Relaxed structures: P63/mmc NiSb(10-10) on R-3c Al2O3(11-23)

4 cells of NiSb(10-10) on 2 of Al2O3(11-23), with [0001] along [01-1-1]; the film is strained by +3.1% and −1.5% in the plane and −0.4% along its normal. The learned potential PET-MAD placed the film on the substrate, for up to three pairs of terminations. DFT then relaxed up to 6 Å on each side of the interface, with the rest of the substrate held and the rest of the film rigid, and the same atoms of each slab alone.

The interface (64 Al, 32 Ni, 96 O and 32 Sb atoms), relaxed in r2SCAN+rVV10:
224
Lattice="5.1145 0 0 -0.7048 15.8492 0 0 0 43.2" pbc="T T F"
Al 4.416 0.338 6.7
O 2.74 0.616 6.71
Al 1.506 8.262 6.7
O -0.17 8.541 6.71
O 3.431 3.357 6.869
O 4.097 5.739 6.894
O 0.522 11.281 6.869
O 1.187 13.664 6.894
O 1.076 3.881 6.981
O 3.28 11.805 6.981
Al 2.481 4.957 7.054
O 1.599 6.601 7.127
Al -0.429 12.882 7.054
O 3.804 14.526 7.127
O 0.41 1.463 7.207
Al 2.046 2.3 7.194
O 2.614 9.388 7.207
Al 4.251 10.224 7.194
Al 4.71 4.222 7.885
Al 4.776 6.993 7.908
Al 1.8 12.147 7.885
Al 1.866 14.917 7.908
O 2.776 4.918 8.878
O -0.134 12.842 8.878
O 2.009 2.165 9.036
O 3.492 7.645 9.016
O 4.213 10.089 9.036
O 0.582 15.57 9.016
O 3.901 0.231 9.14
Al 0.255 1.388 9.068
O 0.991 8.155 9.14
Al 2.459 9.313 9.068
O 0.283 5.72 9.182
O 2.488 13.644 9.182
Al 2.025 6.515 9.261
Al 4.23 14.44 9.261
O 4.568 3.009 9.354
O 1.658 10.933 9.354
Al 2.791 3.528 10.023
Al -0.119 11.452 10.023
Al 2.469 0.737 10.252
Al 4.674 8.662 10.252
O 0.639 1.24 10.916
O 2.844 9.165 10.916
O 1.324 4.016 11.074
Al 0.209 5.634 11.075
O 1.999 6.443 11.074
O 3.529 11.941 11.074
Al 2.414 13.559 11.075
O 4.204 14.368 11.074
O 3.206 2.07 11.308
Al -0.119 2.879 11.307
O 3.881 4.497 11.308
O 0.296 9.994 11.308
Al 2.086 10.804 11.307
O 0.971 12.421 11.308
O 4.556 7.27 11.477
O 1.647 15.195 11.477
Al 2.766 7.768 12.115
Al -0.143 15.693 12.115
Al 2.439 5.013 12.348
Al -0.471 12.938 12.348
O 0.649 5.512 12.986
O 2.853 13.436 12.986
O 4.233 0.361 13.155
Al 3.119 1.978 13.156
O 4.909 2.788 13.155
O 1.324 8.285 13.155
Al 0.209 9.903 13.156
O 1.999 10.712 13.155
O 1.676 0.841 13.389
O 3.206 6.339 13.389
Al -0.119 7.148 13.388
O 3.881 8.766 13.389
O 0.296 14.263 13.389
Al 2.086 15.073 13.388
O 2.352 3.615 13.558
O 4.556 11.539 13.558
Al 0.561 4.113 14.196
Al 2.766 12.037 14.196
Al 0.234 1.358 14.428
Al 2.439 9.283 14.428
O 3.558 1.856 15.066
O 0.649 9.781 15.066
O 4.233 4.63 15.235
Al 3.119 6.247 15.236
O -0.206 7.057 15.235
O 1.324 12.554 15.235
Al 0.209 14.172 15.236
O 1.999 14.981 15.235
O 1.001 2.683 15.47
Al 2.791 3.493 15.469
O 1.676 5.11 15.47
O 3.206 10.608 15.47
Al -0.119 11.417 15.469
O 3.881 13.035 15.47
O 2.351 7.884 15.639
O -0.558 15.808 15.639
Al 3.471 0.457 16.276
Al 0.561 8.382 16.276
Al 0.234 5.627 16.509
Al 2.439 13.552 16.509
O 3.558 6.125 17.147
O 0.649 14.05 17.147
O 2.029 0.974 17.316
Al 0.914 2.592 17.317
O 2.704 3.401 17.316
O 4.234 8.899 17.316
Al 3.119 10.516 17.317
O -0.206 11.326 17.316
O 1.02 6.944 17.539
O 1.678 9.383 17.547
O 3.207 14.879 17.544
Al -0.114 15.686 17.544
O 4.593 1.457 17.559
Al 2.803 7.778 17.576
O 0.156 4.214 17.719
O 2.358 12.158 17.721
Al 3.475 4.739 18.365
Al 0.544 12.651 18.367
Al 3.142 1.978 18.593
Al 0.215 9.871 18.599
O 1.381 2.457 19.304
O 3.55 10.383 19.28
O 2.047 5.248 19.406
Al 0.981 6.865 19.371
O 2.732 7.69 19.436
O 4.222 13.17 19.432
Al 3.142 14.769 19.372
O -0.227 15.58 19.397
O 3.926 3.284 19.631
Al 0.603 4.113 19.601
O 4.638 5.728 19.602
O 0.988 11.222 19.604
Al 2.772 12.013 19.611
O 1.681 13.673 19.622
O 0.214 8.476 19.748
O 3.066 0.599 19.794
Al 1.161 1.032 20.483
Al 3.293 6.331 20.686
Al 3.415 9.112 20.686
Al 0.326 14.195 20.75
O 1.4 6.75 21.375
Al 0.917 11.107 21.435
O 2.568 11.96 21.438
O 3.618 14.668 21.409
O 4.909 1.54 21.498
Al 4.005 3.199 21.47
O 0.495 4.017 21.456
Al 3.486 0.441 21.601
Al 0.506 8.387 21.568
O 1.932 9.48 21.639
O 4.003 7.592 21.715
O 1.099 15.559 21.674
O 3.157 4.807 21.824
O -0.437 9.984 21.777
O 0.142 12.748 21.938
Al 1.487 5.185 22.192
O 2.72 2.086 22.261
Al 3.56 13.075 22.27
Sb 2.406 2.123 24.311
Sb 2.235 10 24.375
Sb 2.056 13.96 24.375
Sb 2.272 6.112 24.545
Ni 1.31 0.121 25.423
Ni 3.799 0.163 25.445
Ni 1.137 4.06 25.468
Ni 3.665 4.068 25.5
Ni 3.331 11.985 25.495
Ni 0.808 12.076 25.521
Ni 3.523 8.038 25.556
Ni 1.004 8.118 25.561
Sb -0.381 10.055 26.449
Sb 4.47 14.035 26.442
Sb -0.092 2.085 26.463
Sb -0.192 6.053 26.465
Sb 2.561 0.137 27.674
Sb 2.403 4.081 27.704
Sb 2.067 12.014 27.704
Sb 2.256 8.07 27.752
Ni 1.199 2.111 28.781
Ni 3.777 2.103 28.794
Ni 1.047 6.077 28.796
Ni 3.609 6.064 28.781
Ni 0.871 10.041 28.807
Ni 3.45 10.047 28.795
Ni 0.686 13.995 28.772
Ni 3.247 14.016 28.776
Sb 0.032 0.131 29.893
Sb -0.144 4.094 29.893
Sb -0.321 8.056 29.893
Sb -0.497 12.018 29.893
Sb 2.501 2.112 31.034
Sb 2.325 6.074 31.034
Sb 2.148 10.036 31.034
Sb 1.972 13.999 31.034
Ni 1.319 0.131 32.141
Ni 3.858 0.13 32.139
Ni 1.142 4.093 32.141
Ni 3.682 4.093 32.139
Ni 0.966 8.056 32.141
Ni 3.506 8.055 32.139
Ni 0.79 12.018 32.141
Ni 3.33 12.017 32.139
Sb -0.056 2.111 33.194
Sb -0.232 6.074 33.194
Sb -0.408 10.036 33.194
Sb -0.585 13.998 33.194
Sb 2.59 0.128 34.493
Sb 2.414 4.09 34.493
Sb 2.237 8.053 34.493
Sb 2.061 12.015 34.493
Ni 1.192 2.084 35.389
Ni 3.809 2.135 35.392
Ni 1.016 6.047 35.389
Ni 3.632 6.097 35.392
Ni 0.84 10.009 35.389
Ni 3.456 10.059 35.392
Ni 0.663 13.971 35.389
Ni 3.28 14.022 35.392
Sb 0.033 0.129 36.531
Sb -0.143 4.091 36.531
Sb -0.319 8.053 36.531
Sb -0.495 12.015 36.531

The strained slab of P63/mmc NiSb(10-10) alone (32 Ni and 32 Sb atoms), relaxed in r2SCAN+rVV10:
64
Lattice="5.1145 0 0 -0.7048 15.8492 0 0 0 25.6" pbc="T T F"
Sb 2.514 2.104 6.734
Sb 2.338 6.066 6.733
Sb 2.16 10.029 6.732
Sb 1.985 13.992 6.734
Ni 3.85 0.097 7.875
Ni 1.351 0.151 7.873
Ni 1.173 4.112 7.872
Ni 3.673 4.059 7.876
Ni 3.497 8.022 7.875
Ni 0.998 8.074 7.871
Ni 0.821 12.037 7.872
Ni 3.321 11.983 7.874
Sb -0.044 2.104 8.773
Sb -0.221 6.067 8.773
Sb -0.396 10.029 8.773
Sb -0.572 13.993 8.773
Sb 2.602 0.126 10.07
Sb 2.423 4.089 10.07
Sb 2.248 8.05 10.069
Sb 2.072 12.013 10.069
Ni 1.224 2.108 11.126
Ni 3.799 2.106 11.126
Ni 1.049 6.069 11.126
Ni 3.623 6.069 11.126
Ni 0.872 10.033 11.126
Ni 3.446 10.031 11.126
Ni 0.696 13.995 11.126
Ni 3.271 13.993 11.126
Sb 0.043 0.126 12.229
Sb -0.133 4.088 12.229
Sb -0.309 8.05 12.229
Sb -0.486 12.013 12.229
Sb 2.512 2.106 13.371
Sb 2.336 6.069 13.371
Sb 2.159 10.031 13.371
Sb 1.983 13.993 13.371
Ni 1.33 0.126 14.477
Ni 3.869 0.125 14.476
Ni 1.153 4.088 14.477
Ni 3.693 4.087 14.476
Ni 3.517 8.05 14.476
Ni 0.977 8.05 14.477
Ni 0.801 12.013 14.477
Ni 3.341 12.012 14.476
Sb -0.045 2.106 15.531
Sb -0.221 6.068 15.531
Sb -0.397 10.03 15.531
Sb -0.574 13.993 15.531
Sb 2.601 0.123 16.83
Sb 2.425 4.085 16.83
Sb 2.248 8.047 16.83
Sb 2.072 12.01 16.83
Ni 1.203 2.079 17.726
Ni 3.82 2.13 17.729
Ni 1.027 6.041 17.726
Ni 3.643 6.092 17.729
Ni 0.851 10.003 17.726
Ni 3.467 10.054 17.729
Ni 0.674 13.966 17.726
Ni 3.291 14.016 17.729
Sb 0.044 0.123 18.868
Sb -0.132 4.085 18.868
Sb -0.308 8.048 18.868
Sb -0.484 12.01 18.868
